Relaxed surfaces of SrSnAs (P4/nmm)

Miller indices refer to the conventional cell with roughly a = 4.4 Å, c = 9.2 Å. A slab's termination, or an adsorbate's site, needn't be the most stable one. Unless it was free, the lattice is the bulk crystal's, which may come from another functional.

A (110) slab (10 As, 10 Sn and 10 Sr atoms), relaxed in r2SCAN+rVV10:
30
Lattice="6.2622 0 0 0 9.1069 0 0 0 27.9245" pbc="T T F"
As 3.131 2.996 7.615
As 0 6.111 7.615
Sr 0 3.005 7.737
Sr 3.131 6.102 7.737
Sn 3.131 0.48 7.921
Sn 0 8.627 7.921
As 0 2.977 10.817
Sr 3.131 3.01 10.818
Sr 0 6.097 10.818
As 3.131 6.13 10.817
Sn 0 0.417 10.89
Sn 3.131 8.69 10.89
Sn 3.131 0.444 13.962
Sr 0 3.003 13.962
As 3.131 2.993 13.962
As 0 6.113 13.962
Sr 3.131 6.104 13.962
Sn 0 8.662 13.962
Sn 0 0.417 17.034
Sn 3.131 8.69 17.034
As 0 2.977 17.107
Sr 3.131 3.01 17.106
Sr 0 6.097 17.106
As 3.131 6.13 17.107
Sn 3.131 0.48 20.004
Sn 0 8.627 20.004
Sr 0 3.005 20.187
Sr 3.131 6.102 20.187
As 3.131 2.996 20.31
As 0 6.111 20.31

A (001) slab (4 As, 4 Sn and 4 Sr atoms), relaxed in r2SCAN+rVV10:
12
Lattice="4.4281 0 0 0 4.4281 0 0 0 30.5026" pbc="T T F"
As 1.107 1.107 7.645
Sr 3.321 3.321 7.822
Sn 1.107 1.107 10.216
Sn 3.321 3.321 11.16
Sr 1.107 1.107 13.675
As 3.321 3.321 13.702
As 1.107 1.107 16.801
Sr 3.321 3.321 16.828
Sn 1.107 1.107 19.342
Sn 3.321 3.321 20.287
Sr 1.107 1.107 22.68
As 3.321 3.321 22.858

A (113) slab (10 As, 10 Sn and 10 Sr atoms), relaxed in r2SCAN+rVV10:
30
Lattice="6.2622 0 0 3.1311 13.0832 0 0 0 28.4227" pbc="T T F"
As 3.131 3.172 7.682
Sr 6.262 3.232 7.949
Sn 3.131 4.728 9.685
As 6.262 0.888 9.869
Sr 3.131 0.977 9.955
Sn 6.262 5.38 10.433
Sn 6.262 2.603 11.8
As 6.262 7.343 11.981
As 6.262 11.696 11.977
Sr 3.131 7.173 12.059
Sr 3.131 11.877 12.147
Sn 3.131 3.25 12.438
Sn 3.131 0.378 13.819
As 3.131 9.474 14.144
Sr 6.262 5.047 14.249
Sr 6.262 9.474 14.174
As 3.131 5.047 14.279
Sn 6.262 1.06 14.604
Sn 3.131 11.272 15.985
Sr 3.131 2.644 16.276
As 6.262 2.825 16.446
As 6.262 7.178 16.442
Sr 3.131 7.348 16.363
Sn 6.262 11.918 16.623
Sn 6.262 9.141 17.99
Sr 6.262 0.46 18.468
As 3.131 0.55 18.554
Sn 3.131 9.793 18.738
Sr 6.262 11.289 20.474
As 3.131 11.349 20.741

A (112) slab (10 As, 10 Sn and 10 Sr atoms), relaxed in r2SCAN+rVV10:
30
Lattice="6.2622 0 0 0 11.0522 0 0 0 29.1172" pbc="T T F"
As 3.131 4.197 7.645
Sr 0 4.301 7.901
Sn 3.131 6.115 9.3
Sn 0 6.904 9.909
As 0 2.385 10.25
Sr 3.131 2.52 10.323
As 0 9.138 11.041
Sr 3.131 8.993 11.166
Sn 0 4.445 11.792
Sn 3.131 5.197 12.281
Sr 0 0.595 12.794
As 3.131 0.6 12.801
Sr 0 7.3 13.692
As 3.131 7.299 13.721
Sn 3.131 2.703 14.278
Sn 0 3.434 14.839
As 0 9.891 15.396
Sr 3.131 9.89 15.425
As 0 5.537 16.316
Sr 3.131 5.542 16.323
Sn 0 0.94 16.836
Sn 3.131 1.693 17.325
Sr 0 8.196 17.951
As 3.131 8.051 18.077
Sr 0 3.617 18.794
As 3.131 3.753 18.867
Sn 3.131 10.285 19.208
Sn 0 0.022 19.817
Sr 3.131 1.837 21.217
As 0 1.94 21.472

A (111) slab (10 As, 10 Sn and 10 Sr atoms), relaxed in r2SCAN+rVV10:
30
Lattice="6.2622 0 0 3.1311 9.6301 0 0 0 29.1934" pbc="T T F"
As 3.131 5.355 7.571
Sr 6.262 5.546 7.801
Sn 3.131 7.597 8.726
Sn 6.262 8.535 9.085
As 3.131 1.356 9.601
Sr 6.262 1.246 9.742
Sr 3.131 4.244 10.577
As 6.262 4.255 10.574
Sn 6.262 6.652 11.548
Sn 3.131 7.46 11.83
Sr 3.131 0.291 12.635
As 6.262 0.258 12.648
Sr 6.262 3.235 13.571
As 3.131 3.261 13.582
Sn 3.131 5.655 14.449
Sn 6.262 6.479 14.744
Sr 3.131 8.899 15.623
As 6.262 8.873 15.612
As 6.262 2.246 16.546
Sr 3.131 2.213 16.559
Sn 6.262 4.674 17.364
Sn 3.131 5.482 17.646
As 3.131 7.878 18.619
Sr 6.262 7.889 18.617
Sr 6.262 1.258 19.451
As 3.131 1.148 19.592
Sn 3.131 3.599 20.108
Sn 6.262 4.537 20.467
Sr 3.131 6.588 21.393
As 6.262 6.779 21.622

A (210) slab (24 As, 24 Sn and 24 Sr atoms), relaxed in r2SCAN+rVV10:
72
Lattice="9.1069 0 0 0 19.8029 0 0 0 27.2817" pbc="T T F"
As 2.989 19.504 7.542
Sr 6.048 19.571 7.706
Sn 0.508 19.56 7.852
As 6.129 2.621 8.595
As 6.093 12.456 8.58
Sr 3.012 2.581 8.709
Sr 3.033 12.525 8.754
Sn 8.659 2.54 8.922
Sn 8.584 12.52 8.852
As 2.966 15.364 9.646
As 3.012 5.51 9.65
Sr 6.12 5.462 9.78
Sr 6.077 15.309 9.772
Sn 0.491 5.372 9.931
Sn 0.449 15.287 9.965
Sn 8.693 18.215 10.516
Sr 2.992 18.34 10.509
As 6.112 18.331 10.478
As 6.11 8.387 10.719
Sr 3.01 8.336 10.855
Sn 8.611 8.354 11.003
As 2.995 1.518 11.606
Sr 6.105 1.504 11.614
Sn 0.389 11.354 11.599
As 2.972 11.356 11.56
Sr 6.096 11.368 11.581
Sn 0.448 1.591 11.709
As 6.144 4.45 12.695
Sr 3.036 4.457 12.698
Sr 3.006 14.331 12.677
As 6.109 14.331 12.677
Sn 8.706 4.499 12.784
Sn 8.665 14.313 12.812
Sn 0.416 17.426 13.428
As 2.978 17.358 13.514
Sr 6.084 17.356 13.522
As 2.978 7.396 13.768
Sr 6.084 7.398 13.76
Sn 0.416 7.328 13.853
Sn 8.706 0.451 14.498
Sn 8.665 10.441 14.47
Sr 3.036 0.494 14.584
As 6.144 0.501 14.586
Sr 3.006 10.423 14.605
As 6.109 10.423 14.604
Sn 0.448 3.36 15.573
As 2.995 3.433 15.676
Sr 6.105 3.447 15.668
Sn 0.389 13.399 15.683
As 2.972 13.398 15.722
Sr 6.096 13.385 15.701
Sn 8.611 16.4 16.279
Sr 3.01 16.418 16.426
As 6.11 16.367 16.563
Sr 2.992 6.414 16.773
As 6.112 6.423 16.804
Sn 8.693 6.538 16.766
Sn 0.449 9.466 17.317
Sn 0.491 19.381 17.351
Sr 6.077 9.445 17.51
Sr 6.12 19.292 17.502
As 2.966 9.389 17.635
As 3.012 19.244 17.631
Sn 8.659 2.411 18.36
Sn 8.584 12.234 18.429
Sr 3.033 12.229 18.528
Sr 3.012 2.37 18.573
As 6.129 2.33 18.686
As 6.093 12.297 18.701
Sn 0.508 5.194 19.43
Sr 6.048 5.182 19.576
As 2.989 5.249 19.74

A (210) slab (12 As, 12 Sn and 12 Sr atoms), relaxed in r2SCAN+rVV10:
36
Lattice="9.1069 0 0 0 9.9015 0 0 0 26.2916" pbc="T T F"
As 2.994 9.554 7.577
Sr 6.055 9.634 7.741
Sn 0.514 9.636 7.866
As 6.127 2.584 8.623
Sr 3.008 2.534 8.74
Sn 8.66 2.515 8.95
As 3.013 5.442 9.68
Sr 6.103 5.399 9.819
Sn 0.503 5.364 9.932
As 6.123 8.422 10.527
Sr 2.998 8.42 10.558
Sn 8.7 8.412 10.602
As 2.988 1.488 11.65
Sn 0.43 1.485 11.724
Sr 6.095 1.486 11.66
Sr 3.022 4.436 12.713
As 6.132 4.434 12.722
Sn 8.692 4.453 12.827
Sn 0.414 7.429 13.464
As 2.975 7.448 13.57
Sr 6.085 7.446 13.579
Sr 3.012 0.495 14.631
As 6.119 0.492 14.642
Sn 8.677 0.496 14.568
Sn 0.407 3.47 15.689
Sr 6.109 3.461 15.734
As 2.983 3.46 15.765
Sn 8.604 6.518 16.359
Sr 3.004 6.482 16.472
As 6.094 6.439 16.612
Sn 0.447 9.367 17.342
Sr 6.099 9.348 17.552
As 2.98 9.298 17.669
Sn 8.593 2.246 18.426
Sr 3.052 2.247 18.55
As 6.113 2.327 18.715

A (100) slab (16 As, 16 Sn and 16 Sr atoms), relaxed in r2SCAN+rVV10:
48
Lattice="8.8561 0 0 0 9.1069 0 0 0 33.1123" pbc="T T F"
As 7.749 3.011 7.669
Sr 7.749 6.092 7.841
Sn 7.749 0.524 8.012
As 1.115 6.137 9.86
As 5.527 6.137 9.86
Sr 1.022 3.04 9.951
Sr 5.62 3.04 9.951
Sn 0.977 8.661 10.121
Sn 5.665 8.661 10.121
Sn 3.321 0.433 11.97
As 3.321 3.005 12.029
As 7.749 2.974 12.148
Sr 3.321 6.116 12.06
Sr 7.749 6.102 12.143
Sn 7.749 0.409 12.244
Sr 1.132 2.99 14.336
Sr 5.51 2.99 14.336
As 1.126 6.102 14.334
As 5.516 6.102 14.334
Sn 1.125 8.649 14.398
Sn 5.517 8.649 14.398
Sn 7.749 0.41 16.545
As 7.749 2.965 16.539
Sr 7.749 6.081 16.542
Sn 3.321 0.41 16.568
As 3.321 2.965 16.573
Sr 3.321 6.081 16.57
Sn 1.089 8.649 18.714
Sn 5.553 8.649 18.714
Sr 1.082 2.99 18.776
Sr 5.56 2.99 18.776
As 1.088 6.102 18.778
As 5.554 6.102 18.778
Sn 3.321 0.409 20.869
As 3.321 2.974 20.964
Sr 3.321 6.102 20.969
Sn 7.749 0.433 21.142
As 7.749 3.005 21.084
Sr 7.749 6.116 21.052
Sn 1.237 8.661 22.992
Sn 5.405 8.661 22.992
Sr 1.192 3.04 23.161
Sr 5.45 3.04 23.161
As 1.099 6.137 23.253
As 5.543 6.137 23.253
Sn 3.321 0.524 25.1
Sr 3.321 6.092 25.271
As 3.321 3.011 25.443
